Relaxed point defects in ScPt9Ti3Ni3 (P4/mmm)

Each is one defect in a periodic cell, named by the atoms that it adds and removes. Nearby atoms may have rearranged, and its site needn't be the most stable one. Unless it was free, the lattice is the bulk crystal's, which may come from another functional.

One Ni vacancy (Ni14Pt45Sc5Ti15), relaxed in r2SCAN:
79
Lattice="-3.8897 -7.7793 0 -7.7793 3.8897 0 3.8897 0 -15.1995" pbc="T T T"
Sc 0 -7.778 -15.197
Pt -5.834 -1.943 -15.198
Pt -3.893 -5.835 -13.106
Pt 0.001 -5.833 -13.097
Pt -5.835 -3.889 -13.097
Pt -1.945 -3.89 -13.103
Pt -3.89 -1.946 -13.097
Pt 0.004 -1.945 -13.106
Pt -5.833 -0.001 -13.097
Pt -1.944 -0.004 -13.106
Pt 1.945 0.004 -13.106
Pt -3.889 1.944 -13.103
Ni -1.958 -5.833 -11.284
Ti -7.784 -3.894 -11.33
Ti -3.885 -3.894 -11.33
Ti -0.005 -3.886 -11.33
Ni -5.834 -1.945 -11.265
Ni -1.932 -1.946 -11.285
Ti -3.886 0.005 -11.33
Ti 0 0 -11.328
Ni -1.946 1.932 -11.285
Ni -5.833 1.958 -11.285
Pt -3.889 -5.83 -9.432
Pt -5.835 -3.883 -9.435
Pt -1.944 -3.89 -9.432
Pt -7.772 -1.944 -9.435
Pt -3.896 -1.946 -9.435
Pt -0.001 -1.949 -9.431
Pt -5.834 -0.007 -9.435
Pt -1.949 0.001 -9.431
Pt 1.949 -0.001 -9.431
Pt -3.889 1.945 -9.433
Ni -5.838 -5.816 -7.6
Ni -1.926 -5.831 -7.6
Ti -7.753 -3.862 -7.6
Ti -3.918 -3.864 -7.6
Ni -1.964 -1.948 -7.6
Ti -7.751 -0.026 -7.6
Ti -3.916 -0.028 -7.6
Ti 0 0 -7.6
Ni -5.831 1.926 -7.6
Pt -3.889 -5.83 -5.768
Pt -9.72 -3.89 -5.768
Pt -5.835 -3.883 -5.765
Pt -1.945 -3.89 -5.767
Pt -7.773 -1.944 -5.765
Pt -3.897 -1.945 -5.765
Pt -0.001 -1.949 -5.768
Pt -5.834 -0.007 -5.765
Pt -1.949 0.001 -5.768
Pt -3.89 1.945 -5.767
Ni -5.836 -5.848 -3.915
Ni -1.958 -5.833 -3.915
Ti -7.783 -3.894 -3.869
Ti -3.885 -3.894 -3.869
Ni -5.835 -1.945 -3.934
Ni -1.932 -1.946 -3.915
Ti -7.784 0.004 -3.869
Ti -3.885 0.005 -3.869
Ti 0 0 -3.871
Ni -5.833 1.958 -3.915
Pt -3.893 -5.835 -2.093
Pt -9.725 -3.886 -2.093
Pt -5.836 -3.889 -2.102
Pt -1.945 -3.89 -2.097
Pt -7.779 -1.944 -2.102
Pt -3.89 -1.946 -2.102
Pt -5.834 -0.001 -2.102
Pt -1.945 -0.004 -2.093
Pt -7.776 1.945 -2.093
Pt -3.89 1.945 -2.097
Pt -5.835 -5.833 0
Sc -7.78 -3.888 0
Sc -3.89 -3.89 0
Pt -5.835 -1.946 -0.002
Pt -1.944 -1.947 0
Sc -7.779 -0.001 0
Sc -3.89 -0.001 -0.002
Pt -5.834 1.945 0
